Relaxed structures: Fm-3m TaN(100) on Im-3m W(100)

1 cell of TaN(100) on 1 of W(100), with [01-1] along [001]; the film is strained by +1.8% and +1.8% in the plane and −0.4% along its normal. The learned potential PET-MAD placed the film on the substrate, for up to three pairs of terminations. DFT then relaxed up to 6 Å on each side of the interface, with the rest of the substrate held and the rest of the film rigid, and the same atoms of each slab alone.

The interface (6 N, 6 Ta and 8 W atoms), relaxed in r2SCAN+rVV10:
20
Lattice="3.1589 0 0 0 3.1589 0 0 0 38.4" pbc="T T F"
W 1.586 1.579 7.206
W 0.002 0.001 8.601
W 1.58 1.579 10.251
W 0 0 11.795
W 1.584 1.581 13.395
W 0.005 0.003 14.955
W 1.59 1.584 16.564
W 0.007 0.006 18.099
Ta 1.613 1.586 19.918
N 0.028 0.008 20.217
N 1.558 1.594 22.173
Ta 3.101 0.014 22.363
Ta 1.805 1.558 24.43
N 0.221 3.136 24.438
Ta 3.03 3.133 26.488
N 1.437 1.554 26.638
N 0.006 3.155 28.661
Ta 1.583 1.568 28.879
Ta 3.041 3.097 30.797
N 1.466 1.524 31.139

The strained slab of Fm-3m TaN(100) alone (6 N and 6 Ta atoms), relaxed in r2SCAN+rVV10:
12
Lattice="3.1589 0 0 0 3.1589 0 0 0 25.6" pbc="T T F"
N 0.403 0.022 7.09
Ta 1.99 1.597 7.472
Ta 0.264 0.037 9.399
N 1.834 1.617 9.596
N 0.388 0.028 11.582
Ta 2.001 1.607 11.87
Ta 3.118 0.004 13.831
N 1.524 1.584 13.982
N 0.094 0.027 16.005
Ta 1.671 1.598 16.222
Ta 3.129 3.128 18.141
N 1.554 1.554 18.483
